Relaxed structures from a DFT study of these cases:
- N on O's site near the interface of amorphous SiO2 on amorphous InGaZnO4 (model 2)
- N on O's site with added H near the interface of amorphous SiO2 on amorphous InGaZnO4 (model 2)

They can include metastable forms and reference structures, such as a clean host or a free molecule. Learned potentials proposed many of the starting structures, and made any amorphous part.

A periodic cell (Ga20HIn20NO149Si35Zn20, charge +3, net moment 1 μB), relaxed in r2SCAN:
246
Lattice="11 0 0 0 11 0 0 0 26.7144" pbc="T T T"
Zn 8.784 1.318 0.101
O 4.571 3.188 0.063
O 3.607 9.006 0.134
O 1.188 6.997 0.152
O 6.78 1.448 0.312
In 10.715 9.113 0.324
Zn 10.781 3.419 0.514
O 7.076 3.959 0.615
O 6.564 9.527 0.726
O 6.604 6.9 0.762
Ga 2.573 10.363 0.871
O 9.403 10.667 0.918
Zn 5.669 0.185 1.219
Zn 2.756 7.649 1.271
O 3.814 0.478 1.524
Zn 2.795 2.149 1.612
O 9.442 2.491 1.644
Zn 0.073 6.069 1.579
O 3.868 6.186 1.654
O 1.009 4.311 1.845
O 9.118 5.593 1.836
O 1.34 9.261 1.751
O 9.643 8.186 2.034
Zn 10.268 0.775 2.308
In 8.072 9.652 2.276
O 1.122 1.346 2.508
In 5.615 6.711 2.6
In 8.074 3.73 2.666
O 3.395 3.196 3.071
In 2.823 5.188 3.092
Ga 8.746 6.911 3.124
O 1.123 6.792 3.2
O 3.464 8.723 3.189
O 6.256 10.68 3.213
O 7.186 7.994 3.386
In 0.491 3.17 3.532
O 6.849 5.266 3.525
O 8.93 0.046 3.633
O 6.744 2.369 3.566
Ga 1.587 8.626 3.564
Ga 4.614 10.034 3.776
Zn 4.877 2.4 3.945
O 9.676 3.954 4.091
Zn 1.829 0.722 4.287
O 3.778 0.578 4.398
O 4.442 6.232 4.431
Ga 7.361 0.899 4.472
O 0.896 9.966 4.649
O 1.804 4.55 4.918
O 9.388 6.876 4.86
O 0.387 1.839 5.165
Ga 6.014 5.162 5.203
In 0.411 6.228 5.207
Zn 10.107 0.08 5.276
Zn 6.938 8.514 5.326
O 4.999 9.092 5.398
O 1.894 7.781 5.532
O 4.873 3.693 5.631
Ga 3.804 7.625 5.558
O 8.643 1.317 5.856
In 9.53 3.165 6.017
O 6.18 0.928 6.071
Ga 3.049 3.684 6.074
O 6.731 6.697 6.125
O 7.595 4.264 6.24
O 8.341 9.5 6.219
Ga 8.525 5.975 6.37
In 4.228 0.301 6.484
O 2.71 1.903 6.548
O 10.269 5.174 6.595
Ga 1.194 9.424 6.557
O 0.117 10.915 6.999
Zn 6.402 2.844 7.06
O 4.055 6.784 7.164
O 2.876 9.824 7.188
Zn 7.776 0.186 7.295
Ga 0.953 1.518 7.299
O 0.037 8.458 7.746
Ga 9.205 8.736 7.654
O 10.706 2.833 7.762
O 2.648 4.244 7.787
Zn 5.83 7.04 7.934
Zn 0.527 4.517 8.022
O 8.71 6.958 8.029
Ga 2.964 6.022 8.387
O 4.521 0.61 8.543
O 7.533 1.762 8.484
O 1.167 6.218 8.501
O 5.322 3.217 8.66
Zn 3.366 2.517 8.797
O 5.592 8.721 8.843
O 8.395 9.856 8.892
O 6.541 5.594 9.035
O 1.727 1.478 9.059
In 3.752 9.729 9.128
Ga 0.729 7.789 9.409
Ga 8.19 6.043 9.567
Ga 8.621 2.505 9.743
O 2.565 8.075 9.785
In 5.798 1.498 9.905
O 9.109 4.377 9.851
O 3.97 5.88 9.919
Ga 5.286 4.554 10.024
O 9.978 1.401 10.127
H 10.052 4.518 10.067
Zn 9.672 10.533 10.191
In 6.929 9.025 10.373
Ga 0.694 1.946 10.472
O 0.01 9.128 10.621
O 3.925 3.19 10.662
O 10.98 6.36 10.683
O 0.868 3.729 10.999
O 8.097 7.197 10.998
O 3.366 10.614 10.995
O 7.43 2.249 11.181
Ga 3.643 7.213 11.222
O 6.003 10.811 11.175
Ga 2.64 4.03 11.608
O 6.019 4.829 11.736
O 8.483 9.858 11.698
O 5.387 7.989 11.766
In 1.56 10.041 11.769
O 0.835 1 12.033
N 10.845 6.411 12.019
O 2.818 5.801 12.304
In 9.638 8.248 12.315
Zn 10.79 4.528 12.505
O 2.853 8.391 12.501
In 7.399 0.493 12.6
In 4.442 9.86 12.634
Zn 7 3.496 12.723
In 6.736 6.503 12.675
O 2.599 3.41 13.342
Zn 1.522 7.165 13.271
O 0.379 8.898 13.495
O 6.164 2.049 13.626
O 8.305 4.648 13.593
O 8.269 7.467 13.778
O 2.292 10.691 13.849
O 8.867 0.678 13.942
In 1.175 1.854 13.886
O 10.475 3.284 13.87
O 5.685 10.634 14.063
In 3.449 5.043 14.283
O 5.258 6.225 14.292
Si 1.123 9.88 14.612
Si 5.593 1.101 14.813
Si 9.24 3.953 14.752
O 0.078 0.04 15.06
O 2.128 6.523 15.091
Si 9.441 10.919 15.205
O 4.095 1.503 15.255
Si 8.18 8.011 15.329
O 9.031 9.364 15.283
O 8.324 2.939 15.593
Si 5.31 7.207 15.622
O 4.039 8.203 15.612
O 6.594 8.155 15.608
O 1.662 2.521 15.711
O 9.918 4.95 15.857
O 1.532 8.986 15.87
O 6.518 1.141 16.139
Si 2.55 7.761 16.107
Si 3.159 2.424 16.191
O 3.916 3.973 16.154
O 8.737 7.094 16.502
O 9.062 0.603 16.605
Si 7.937 1.755 16.626
O 5.189 6.18 16.866
Si 9.39 5.774 17.164
Si 4.702 4.745 17.426
O 3.15 1.951 17.711
O 2.593 7.463 17.668
O 5.941 3.867 17.888
O 8.297 4.946 18.009
O 7.932 2.305 18.13
O 10.523 6.25 18.205
O 0.718 0.778 18.449
Si 7.398 3.746 18.602
O 3.648 4.884 18.61
Si 1.989 1.769 18.821
O 1.369 3.198 19.248
Si 2.59 7.919 19.231
O 9.843 9.767 19.338
O 2.983 9.466 19.453
Si 10.836 0.046 19.618
Si 10.852 6.575 19.769
O 1.141 7.539 19.807
O 2.864 1.093 20.006
Si 3.788 5.454 20.134
O 3.664 7.052 20.052
O 7.333 3.756 20.203
O 9.904 1.13 20.409
O 0.106 5.154 20.525
O 9.71 7.435 20.545
Si 2.553 10.602 20.54
Si 1.242 4.001 20.648
O 5.237 5.179 20.701
Si 9.297 8.993 20.702
O 0.957 10.5 20.67
O 2.641 4.74 21.005
O 7.712 9.028 21.097
Si 6.468 4.436 21.388
O 0.982 2.873 21.78
Si 9.381 0.603 21.859
O 9.831 9.997 21.929
O 7.765 0.524 22.027
O 3.224 10.454 21.975
O 7.352 5.557 22.114
Si 7.264 9.991 22.35
O 5.873 3.318 22.388
O 5.676 9.852 22.462
O 10.014 1.571 22.985
Si 4.391 10.612 23.047
Si 0.451 2.295 23.173
O 4.823 1.118 23.418
O 9.523 4.907 23.399
Si 8.204 5.868 23.435
O 8.861 7.359 23.448
Si 5.246 2.644 23.688
O 7.875 9.686 23.847
O 1.355 1.219 24.019
O 3.865 3.359 24.234
O 0.498 3.527 24.223
O 0.753 6.09 24.406
O 3.836 9.894 24.394
Si 10.679 4.877 24.495
Si 8.877 8.589 24.492
O 7.346 5.596 24.753
O 6.33 2.803 24.895
O 3.006 7.363 24.927
O 10.305 9.043 25.051
O 5.529 8.142 25.346
Si 3.98 8.596 25.311
Si 1.893 6.347 25.511
Si 1.089 1.256 25.621
Si 3.324 3.511 25.737
O 2.604 4.934 25.944
O 8.141 8.052 25.898
O 10.1 4.859 26.041
O 10.642 1.806 26.089
O 2.247 2.335 26.275
O 1.353 10.824 26.319
Si 6.187 2.886 26.507
Si 6.634 8.209 26.51
In 8.13 5.624 26.607

A periodic cell (Ga20HIn20NO149Si35Zn20, charge +1, net moment 1 μB), relaxed in r2SCAN:
246
Lattice="11 0 0 0 11 0 0 0 26.7144" pbc="T T T"
In 8.421 5.799 0.097
In 10.997 9.027 0.05
Zn 9.038 1.16 0.241
O 7.007 1.461 0.164
O 3.531 9.039 0.15
O 7.261 3.959 0.541
Zn 10.75 3.512 0.591
O 6.719 6.91 0.743
O 6.794 9.483 0.904
Zn 5.9 0.175 0.952
O 9.747 10.539 0.998
Ga 2.554 10.5 1.097
Zn 2.67 7.546 1.224
O 9.73 7.795 1.275
Zn 2.379 2.523 1.705
O 3.962 6.225 1.679
O 4.239 0.048 1.78
O 9.58 2.419 1.819
O 1.448 9.157 1.808
O 1.052 4.062 1.99
O 9.1 5.322 2.105
O 1.633 0.829 2.155
Zn 10.716 6.564 2.341
In 8.489 9.221 2.253
Zn 10.58 0.697 2.443
In 7.902 3.438 2.577
In 5.727 6.65 2.58
O 3.526 3.291 2.984
O 1.489 6.816 2.955
In 2.837 5.215 3.153
O 6.623 1.992 3.354
O 7.477 7.637 3.449
Ga 4.577 10.255 3.442
O 6.765 5.061 3.637
Ga 1.647 8.58 3.624
O 8.946 10.793 3.553
In 0.031 3.569 3.72
O 3.555 8.741 3.691
Ga 8.5 5.984 3.835
O 6.373 10.18 3.766
Zn 4.841 2.376 4.002
Zn 1.927 0.815 4.238
O 0.172 1.622 4.258
Ga 7.374 0.66 4.42
O 9.161 4.071 4.421
O 4.45 6.235 4.4
O 10.064 6.76 4.431
O 3.865 0.614 4.475
O 0.93 10.001 4.605
O 1.542 4.595 5.048
Zn 10.094 0.097 5.147
Zn 6.903 8.681 5.106
Ga 5.746 5.136 5.32
Ga 3.742 7.699 5.428
O 1.818 7.776 5.54
O 4.595 3.617 5.595
O 8.63 1.333 5.656
In 0.305 6.274 6.033
O 5.03 9.002 5.967
Ga 2.777 3.563 6.077
O 6.694 6.747 6.103
O 6.163 0.957 6.225
O 8.285 9.568 6.161
O 2.359 1.759 6.289
In 9.046 3.225 6.422
O 7.064 4.23 6.404
Ga 1.103 9.477 6.437
In 4.294 0.062 6.488
O 10.979 10.953 6.924
O 4.043 6.631 6.997
O 9.591 5.284 7.133
Zn 6.131 2.693 7.226
Zn 7.83 0.361 7.285
Ga 7.775 5.806 7.288
O 2.685 9.884 7.274
Ga 0.874 1.468 7.415
O 10.868 2.999 7.501
Zn 5.599 7.743 7.469
O 10.888 8.349 7.478
Ga 9.055 8.839 7.622
O 2.824 4.033 7.853
O 1.179 6.108 8.042
O 8.007 2.232 8.135
Ga 3.024 5.848 8.263
O 8.289 7.356 8.392
O 4.426 0.623 8.58
Zn 10.978 4.585 8.642
Zn 3.303 2.429 8.835
O 8.325 10.09 8.845
O 5.398 3.064 8.979
O 7.072 5.307 9.01
O 5.417 8.709 9.045
O 1.637 1.333 9.101
Ga 0.725 7.806 9.12
In 3.577 9.731 9.164
O 2.552 7.837 9.595
Ga 8.539 2.616 9.826
O 4.094 5.75 9.797
Ga 8.575 6.067 9.842
Ga 5.584 4.644 9.889
O 10.493 6.579 9.906
Zn 9.723 10.557 10.127
O 9.926 1.461 10.182
O 9.304 4.303 10.261
In 6.978 8.959 10.335
O 0.177 9.251 10.323
In 5.277 1.389 10.398
Ga 0.662 1.958 10.502
O 3.658 2.67 10.811
O 0.967 3.784 10.824
H 10.739 6.427 10.852
O 7.291 2.1 11.133
Ga 3.671 7.099 11.118
O 3.386 10.576 11.05
O 7.987 7.162 11.203
O 5.979 10.636 11.319
Ga 2.681 3.925 11.631
O 8.577 9.793 11.644
O 5.941 4.775 11.701
In 1.506 10.057 11.749
O 5.315 7.877 11.831
Zn 10.437 4.492 11.979
O 0.86 1.064 12.092
O 2.986 5.685 12.226
O 2.719 8.266 12.337
In 9.574 8.144 12.445
N 10.808 6.371 12.491
In 7.451 0.391 12.579
Zn 6.924 3.41 12.637
In 4.363 9.684 12.739
In 6.687 6.425 12.758
Zn 1.466 7.038 13.195
O 2.566 3.424 13.405
O 0.299 9.079 13.393
O 8.089 4.718 13.538
O 6.127 1.945 13.555
O 10.331 3.445 13.672
O 2.416 10.542 13.818
O 8.932 0.728 13.882
In 0.979 2.06 13.885
O 8.151 7.527 13.915
O 5.638 10.55 14.137
In 3.456 5.074 14.258
O 5.274 6.237 14.395
Si 1.139 9.903 14.546
Si 9.144 4.08 14.626
Si 5.572 1.046 14.793
O 0.14 0.106 15.038
O 2.144 6.53 15.063
Si 9.494 10.998 15.174
O 4.096 1.519 15.258
O 8.972 9.482 15.317
Si 8.14 8.114 15.432
O 8.289 3.026 15.499
O 4.012 8.244 15.601
O 1.613 2.518 15.731
O 9.817 5.072 15.74
Si 5.283 7.244 15.705
O 6.569 8.184 15.822
O 1.447 8.958 15.808
O 6.55 1.169 16.089
Si 2.513 7.781 16.066
Si 3.13 2.436 16.16
O 3.873 3.995 16.153
O 9.131 0.755 16.542
Si 7.947 1.848 16.552
O 8.829 7.26 16.591
O 5.088 6.223 16.944
Si 9.382 5.841 17.116
Si 4.642 4.752 17.439
O 2.558 7.498 17.637
O 3.143 1.978 17.689
O 5.906 3.897 17.877
O 8.231 5.043 17.914
O 7.941 2.405 18.06
O 10.557 6.153 18.175
O 0.735 0.789 18.413
Si 7.382 3.83 18.554
O 3.618 4.847 18.654
Si 1.998 1.78 18.809
Si 2.572 7.92 19.207
O 1.376 3.195 19.275
O 9.856 9.777 19.259
O 2.988 9.458 19.455
Si 10.846 0.051 19.572
Si 10.849 6.549 19.734
O 1.119 7.539 19.775
O 2.88 1.085 19.977
O 3.638 7.045 20.027
O 7.367 3.882 20.157
Si 3.787 5.453 20.162
O 9.923 1.139 20.363
O 9.675 7.427 20.439
O 0.12 5.156 20.532
Si 2.554 10.605 20.532
Si 9.279 8.992 20.609
O 0.956 10.5 20.629
Si 1.248 3.994 20.679
O 5.251 5.237 20.727
O 2.649 4.735 21.043
O 7.688 9.054 20.966
Si 6.48 4.454 21.393
Si 9.388 0.591 21.804
O 0.981 2.863 21.801
O 9.816 9.979 21.839
O 7.765 0.544 21.897
O 3.188 10.488 21.983
Si 7.232 10.018 22.224
O 5.857 3.242 22.255
O 7.321 5.481 22.278
O 5.642 9.879 22.317
O 10.034 1.511 22.959
Si 4.396 10.61 23.027
Si 0.457 2.259 23.196
O 4.876 1.1 23.409
O 9.613 4.988 23.406
O 8.813 7.409 23.37
Si 8.256 5.885 23.532
Si 5.308 2.63 23.626
O 7.836 9.738 23.712
O 1.387 1.213 24.035
O 3.956 3.369 24.194
O 0.465 3.475 24.246
O 0.942 6.003 24.278
Si 8.869 8.675 24.38
O 3.881 9.908 24.378
Si 10.775 4.896 24.499
O 6.467 2.829 24.757
O 3.218 7.34 24.81
O 10.309 9.182 24.832
O 7.562 5.644 24.941
Si 2.054 6.368 25.395
O 5.585 8.318 25.448
Si 4.002 8.651 25.372
Si 1.217 1.257 25.66
Si 3.471 3.524 25.725
O 8.165 8.195 25.793
O 2.747 4.953 25.927
O 10.24 4.916 26.053
O 10.799 1.823 26.21
O 2.396 2.35 26.261
O 1.538 10.795 26.265
Si 6.384 2.92 26.378
Si 6.74 8.253 26.543
O 1.299 7.144 26.598
O 4.774 3.185 26.679

A periodic cell (Ga20HIn20NO149Si35Zn20, charge +1, net moment 1 μB), relaxed in r2SCAN:
246
Lattice="11 0 0 0 11 0 0 0 26.7144" pbc="T T T"
In 8.408 5.797 0.109
In 10.984 9.022 0.058
Zn 9.019 1.152 0.235
O 6.982 1.458 0.166
O 3.513 9.043 0.152
Zn 10.727 3.506 0.607
O 7.239 3.96 0.551
O 6.707 6.912 0.751
O 6.779 9.483 0.911
Zn 5.881 0.174 0.964
O 9.734 10.533 0.991
Ga 2.533 10.508 1.098
Zn 2.656 7.553 1.239
O 9.716 7.787 1.284
Zn 2.349 2.534 1.722
O 3.946 6.23 1.7
O 4.218 0.044 1.788
O 9.549 2.405 1.807
O 1.434 9.163 1.818
O 1.02 4.066 2.014
O 9.079 5.319 2.115
O 1.611 0.833 2.159
In 8.476 9.217 2.255
Zn 10.559 0.707 2.442
Zn 10.697 6.555 2.359
In 7.888 3.431 2.583
In 5.713 6.648 2.592
O 3.499 3.299 3.002
O 1.472 6.821 2.96
In 2.82 5.227 3.185
O 6.6 1.992 3.361
Ga 4.554 10.25 3.449
O 7.458 7.631 3.459
O 8.934 10.799 3.538
O 6.744 5.055 3.645
Ga 1.627 8.578 3.639
O 3.532 8.74 3.719
In 0.037 3.583 3.77
Ga 8.483 5.978 3.846
O 6.351 10.177 3.767
Zn 4.817 2.376 4.014
Zn 1.911 0.809 4.243
O 0.16 1.623 4.269
Ga 7.363 0.652 4.408
O 9.141 4.06 4.42
O 4.422 6.233 4.431
O 3.847 0.611 4.481
O 10.048 6.74 4.45
O 0.912 9.995 4.627
Zn 10.085 0.081 5.148
O 1.522 4.614 5.089
Zn 6.868 8.67 5.107
Ga 5.726 5.118 5.323
Ga 3.714 7.693 5.464
O 8.619 1.324 5.646
O 4.571 3.614 5.611
O 1.791 7.761 5.561
O 5.02 8.992 5.986
Ga 2.758 3.579 6.111
In 0.256 6.306 6.107
O 6.645 6.713 6.119
O 8.289 9.559 6.101
O 6.153 0.956 6.236
O 2.368 1.761 6.307
In 9.03 3.22 6.411
O 7.044 4.208 6.41
In 4.281 0.065 6.496
Ga 1.085 9.458 6.464
O 10.966 10.941 6.944
O 3.967 6.661 7.062
O 9.557 5.287 7.151
Zn 7.829 0.368 7.262
Zn 6.128 2.679 7.253
Ga 7.731 5.777 7.309
O 2.679 9.877 7.274
Ga 0.88 1.453 7.418
O 10.869 2.983 7.448
Zn 5.576 7.722 7.487
O 10.869 8.296 7.455
Ga 9.054 8.82 7.555
O 2.795 4.056 7.883
O 8.024 2.244 8.135
O 1.079 6.085 8.206
Ga 2.966 5.872 8.349
O 8.202 7.392 8.347
O 4.431 0.596 8.593
Zn 10.956 4.51 8.646
Zn 3.334 2.442 8.84
O 8.368 10.114 8.77
O 5.41 3.05 9.012
O 1.65 1.38 9.105
O 7.141 5.258 9.061
O 5.412 8.679 9.075
Ga 0.65 7.791 9.227
In 3.568 9.69 9.154
O 2.558 7.779 9.618
Ga 8.579 2.678 9.806
Ga 8.67 6.157 9.802
Ga 5.619 4.641 9.918
O 4.072 5.682 9.863
Zn 9.837 10.596 9.966
O 0.452 9.538 10.055
O 9.952 1.511 10.189
O 9.448 4.367 10.161
O 10.308 7.019 10.229
In 7.06 9.007 10.231
In 5.294 1.336 10.418
Ga 0.686 2.014 10.507
O 3.666 2.6 10.825
O 1.037 3.82 10.852
O 7.364 2.137 11.134
Ga 3.613 7.107 11.139
O 7.811 7.146 11.144
O 3.531 10.553 11.068
O 6.115 10.619 11.321
O 8.744 9.763 11.51
Ga 2.771 3.945 11.596
In 1.599 10.161 11.665
O 5.896 4.733 11.762
Zn 10.522 4.627 11.915
O 5.19 7.837 11.918
O 0.891 1.111 12.097
In 9.569 7.938 12.176
O 2.99 5.698 12.271
O 2.564 8.303 12.379
In 7.637 0.391 12.492
Zn 6.946 3.396 12.665
N 10.801 6.346 12.754
In 6.652 6.433 12.757
In 4.377 9.618 12.79
Zn 1.543 6.87 13.231
O 0.041 9.533 13.245
H 10.345 10.248 13.191
O 2.7 3.389 13.366
O 6.278 1.825 13.542
O 10.326 3.4 13.602
O 8.087 4.708 13.59
O 8.109 7.637 13.826
O 2.405 10.59 13.821
O 9.126 0.398 13.878
In 1.044 2.158 13.851
In 3.603 4.989 14.25
O 5.6 10.475 14.185
O 5.343 6.194 14.439
Si 1.137 9.961 14.531
Si 9.181 4.028 14.609
Si 5.613 0.981 14.774
O 2.242 6.326 15.108
O 4.152 1.538 15.204
O 0.196 0.029 15.295
Si 9.548 10.868 15.337
Si 8.122 8.054 15.394
O 1.343 8.677 15.45
O 8.342 2.935 15.472
O 3.981 8.222 15.503
O 9.055 9.354 15.544
O 1.676 2.535 15.707
Si 5.28 7.26 15.699
O 9.915 4.942 15.755
O 6.552 8.211 15.805
Si 2.506 7.68 15.973
O 6.555 1.122 16.093
Si 3.191 2.418 16.147
O 3.958 3.96 16.165
O 8.669 7.019 16.478
O 9.102 0.711 16.608
Si 7.935 1.817 16.567
O 5.013 6.281 16.959
Si 9.441 5.756 17.09
Si 4.682 4.773 17.436
O 2.489 7.625 17.565
O 3.171 1.929 17.666
O 6.012 4.013 17.836
O 8.439 4.917 18.026
O 7.89 2.351 18.079
O 10.605 6.27 18.089
O 0.754 0.796 18.407
Si 7.432 3.804 18.59
O 3.66 4.787 18.654
Si 2.025 1.78 18.796
Si 2.575 7.955 19.155
O 9.87 9.797 19.244
O 1.41 3.201 19.251
O 2.998 9.483 19.444
Si 10.859 0.069 19.567
Si 10.862 6.581 19.677
O 1.15 7.546 19.77
O 3.674 7.053 19.898
O 2.897 1.101 19.981
Si 3.791 5.47 20.133
O 7.33 3.848 20.187
O 9.931 1.157 20.349
O 0.097 5.16 20.44
O 9.689 7.448 20.402
Si 2.565 10.619 20.531
Si 1.241 4.02 20.642
Si 9.287 9.009 20.592
O 0.967 10.52 20.626
O 5.236 5.264 20.752
O 2.62 4.803 21.01
O 7.698 9.068 20.957
Si 6.454 4.455 21.412
Si 9.394 0.609 21.791
O 0.976 2.908 21.786
O 9.824 9.996 21.822
O 7.772 0.557 21.887
O 3.198 10.488 21.98
Si 7.242 10.03 22.218
O 5.815 3.251 22.27
O 7.311 5.473 22.289
O 5.652 9.889 22.319
O 10.043 1.532 22.94
Si 4.4 10.609 23.031
Si 0.463 2.285 23.183
O 4.867 1.1 23.423
O 9.605 4.993 23.415
O 8.793 7.411 23.369
Si 8.245 5.886 23.541
Si 5.283 2.634 23.643
O 7.849 9.752 23.705
O 1.385 1.232 24.028
O 3.928 3.365 24.208
O 0.466 3.49 24.243
O 0.925 6.015 24.29
Si 8.862 8.675 24.382
O 3.875 9.902 24.374
Si 10.765 4.902 24.51
O 6.445 2.84 24.768
O 3.207 7.34 24.816
O 10.307 9.167 24.834
O 7.553 5.648 24.952
Si 2.04 6.375 25.406
Si 3.99 8.652 25.377
O 5.572 8.318 25.455
Si 1.2 1.266 25.655
Si 3.449 3.528 25.74
O 8.151 8.206 25.795
O 2.731 4.96 25.94
O 10.228 4.913 26.063
O 10.778 1.827 26.199
O 2.371 2.359 26.273
O 1.525 10.804 26.26
Si 6.362 2.921 26.389
Si 6.728 8.254 26.549
O 1.288 7.151 26.609
O 4.752 3.187 26.692

A periodic cell (Ga20HIn20NO149Si35Zn20, charge +1, net moment 1 μB), relaxed in r2SCAN:
246
Lattice="11 0 0 0 11 0 0 0 26.7144" pbc="T T T"
In 0.002 9.041 0.037
In 8.443 5.844 0.112
Zn 9.044 1.172 0.239
O 7.015 1.489 0.163
O 3.528 9.052 0.15
O 7.263 3.99 0.538
Zn 10.755 3.527 0.579
O 6.724 6.943 0.738
O 6.786 9.512 0.901
Zn 5.906 0.213 0.965
O 9.751 10.545 0.989
Ga 2.554 10.511 1.099
Zn 2.669 7.559 1.225
O 9.724 7.79 1.239
Zn 2.385 2.519 1.705
O 3.962 6.232 1.662
O 4.239 0.065 1.779
O 9.588 2.433 1.819
O 1.444 9.168 1.81
O 1.061 4.064 1.978
O 9.113 5.33 2.102
O 1.633 0.832 2.163
In 8.488 9.222 2.233
Zn 10.719 6.586 2.335
Zn 10.58 0.695 2.444
In 7.898 3.449 2.563
In 5.725 6.659 2.567
O 3.541 3.296 2.967
O 1.494 6.825 2.952
In 2.834 5.214 3.13
O 6.623 1.989 3.329
O 7.483 7.646 3.429
Ga 4.579 10.264 3.437
O 8.946 10.79 3.538
O 6.763 5.068 3.62
Ga 1.656 8.592 3.629
In 0.015 3.554 3.69
O 3.565 8.746 3.681
Ga 8.501 5.991 3.825
O 6.373 10.186 3.768
Zn 4.843 2.369 3.992
Zn 1.916 0.81 4.262
O 0.155 1.614 4.253
Ga 7.381 0.665 4.401
O 9.155 4.079 4.402
O 4.446 6.233 4.383
O 10.066 6.789 4.396
O 3.864 0.613 4.481
O 0.925 9.995 4.629
O 1.543 4.583 5.019
Zn 10.082 0.072 5.147
Zn 6.927 8.688 5.095
Ga 5.741 5.14 5.305
Ga 3.758 7.694 5.421
O 1.839 7.783 5.528
O 8.628 1.34 5.638
O 4.594 3.611 5.58
Ga 2.772 3.537 6.042
In 0.334 6.285 5.964
O 5.042 8.997 5.961
O 6.708 6.762 6.054
O 8.313 9.586 6.148
O 6.159 0.966 6.224
O 2.317 1.747 6.264
In 9.03 3.231 6.406
O 7.058 4.242 6.394
In 4.311 0.038 6.486
Ga 1.099 9.466 6.473
O 10.96 10.949 6.931
O 9.592 5.306 7.037
O 4.091 6.605 6.982
Zn 6.124 2.706 7.218
Ga 7.786 5.838 7.248
Zn 7.826 0.365 7.273
O 2.698 9.871 7.271
Ga 0.841 1.477 7.41
O 10.844 3.018 7.513
Zn 5.628 7.742 7.459
O 10.905 8.354 7.536
Ga 9.082 8.863 7.62
O 2.832 3.981 7.826
O 1.26 6.136 7.942
O 7.996 2.22 8.129
Ga 3.066 5.781 8.216
O 8.292 7.381 8.35
Zn 10.979 4.681 8.513
O 4.419 0.611 8.583
Zn 3.284 2.381 8.822
O 8.303 10.091 8.845
O 5.415 3.083 8.982
O 7.048 5.381 8.963
O 5.385 8.7 9.033
O 1.612 1.295 9.085
Ga 0.634 7.63 9.195
In 3.545 9.715 9.168
O 2.461 7.874 9.724
Ga 8.525 2.565 9.833
O 4.053 5.722 9.804
Ga 8.614 6.057 9.794
O 10.521 6.257 9.829
Ga 5.608 4.678 9.866
O 9.927 1.421 10.166
Zn 9.669 10.534 10.169
In 6.957 8.942 10.313
In 5.314 1.395 10.362
O 9.103 4.24 10.363
Ga 0.657 1.933 10.5
O 10.981 9.051 10.464
O 3.641 2.588 10.788
O 1.028 3.736 10.816
Ga 3.621 7.095 11.136
O 7.993 7.161 11.148
O 3.306 10.521 11.065
O 7.283 2.022 11.15
O 5.921 10.612 11.312
Zn 10.578 4.867 11.502
Ga 2.742 3.917 11.588
O 5.945 4.762 11.692
O 8.513 9.789 11.668
In 1.449 9.939 11.726
O 5.297 7.842 11.805
O 0.831 0.984 12.061
O 2.966 5.672 12.236
In 9.631 8.111 12.308
O 2.728 8.265 12.474
In 7.401 0.34 12.613
Zn 6.96 3.394 12.599
N 10.823 6.373 12.618
In 6.728 6.414 12.728
In 4.386 9.659 12.697
Zn 1.485 6.985 13.285
O 2.77 3.354 13.354
O 0.262 9.134 13.392
O 6.171 1.948 13.607
O 8.105 4.671 13.575
H 9.721 2.188 13.729
In 1.444 1.78 13.841
O 8.167 7.556 13.848
O 8.932 0.754 13.904
O 10.192 3.053 13.909
O 2.327 10.683 13.898
O 5.624 10.553 14.121
In 3.532 5.04 14.245
O 5.317 6.225 14.379
Si 1.084 9.898 14.577
Si 9.07 4.013 14.712
Si 5.576 1.039 14.815
O 2.216 6.456 15.117
Si 9.474 0.012 15.223
O 0.109 0.068 15.155
O 4.1 1.519 15.275
O 8.918 9.511 15.335
Si 8.157 8.1 15.375
O 8.113 3.074 15.617
O 4.039 8.242 15.572
O 1.683 2.562 15.677
Si 5.311 7.242 15.68
O 9.86 4.988 15.751
O 6.595 8.177 15.795
O 1.461 8.887 15.762
O 6.51 1.104 16.148
Si 2.559 7.752 16.065
Si 3.174 2.468 16.196
O 3.936 4 16.177
O 8.858 7.207 16.502
O 9.094 0.796 16.569
Si 7.872 1.84 16.632
O 5.116 6.245 16.937
Si 9.417 5.818 17.095
Si 4.67 4.789 17.463
O 2.612 7.536 17.645
O 3.151 2.003 17.716
O 5.926 3.948 17.939
O 8.289 5.017 17.926
O 7.882 2.376 18.147
O 10.582 6.186 18.149
O 0.742 0.816 18.416
Si 7.405 3.847 18.599
O 3.621 4.895 18.656
Si 1.996 1.808 18.828
Si 2.59 7.954 19.214
O 9.853 9.808 19.246
O 1.375 3.226 19.276
O 3.003 9.493 19.466
Si 10.848 0.074 19.569
Si 10.859 6.582 19.712
O 1.125 7.577 19.753
O 2.871 1.118 20.003
O 3.638 7.078 20.056
O 7.405 3.94 20.199
Si 3.788 5.484 20.172
O 9.93 1.166 20.358
O 9.677 7.455 20.412
O 0.125 5.194 20.519
Si 2.553 10.63 20.544
Si 9.275 9.018 20.594
O 0.955 10.515 20.624
Si 1.246 4.027 20.68
O 5.253 5.259 20.73
O 2.65 4.758 21.047
O 7.684 9.077 20.953
Si 6.483 4.493 21.415
Si 9.383 0.616 21.794
O 0.968 2.896 21.799
O 9.811 10.003 21.825
O 7.76 0.57 21.874
O 3.181 10.51 21.997
Si 7.228 10.045 22.209
O 5.861 3.269 22.259
O 7.297 5.53 22.311
O 5.638 9.902 22.308
O 10.029 1.53 22.953
Si 4.398 10.633 23.031
Si 0.45 2.282 23.193
O 4.885 1.122 23.407
O 9.608 5.021 23.406
O 8.818 7.445 23.37
Si 8.257 5.926 23.547
Si 5.313 2.653 23.628
O 7.837 9.776 23.696
O 1.384 1.235 24.028
O 3.957 3.387 24.192
O 0.454 3.495 24.244
O 0.944 6.022 24.269
Si 8.869 8.718 24.373
O 3.884 9.934 24.383
Si 10.773 4.92 24.496
O 6.473 2.858 24.756
O 3.217 7.361 24.802
O 10.311 9.223 24.822
O 7.576 5.69 24.962
Si 2.056 6.387 25.387
O 5.582 8.337 25.442
Si 4 8.671 25.371
Si 1.22 1.273 25.655
Si 3.473 3.543 25.724
O 8.162 8.251 25.786
O 2.747 4.972 25.92
O 10.247 4.939 26.052
O 10.802 1.836 26.205
O 2.399 2.365 26.255
O 1.544 10.812 26.261
Si 6.389 2.949 26.376
Si 6.737 8.285 26.536
O 1.3 7.164 26.59
O 4.777 3.206 26.676
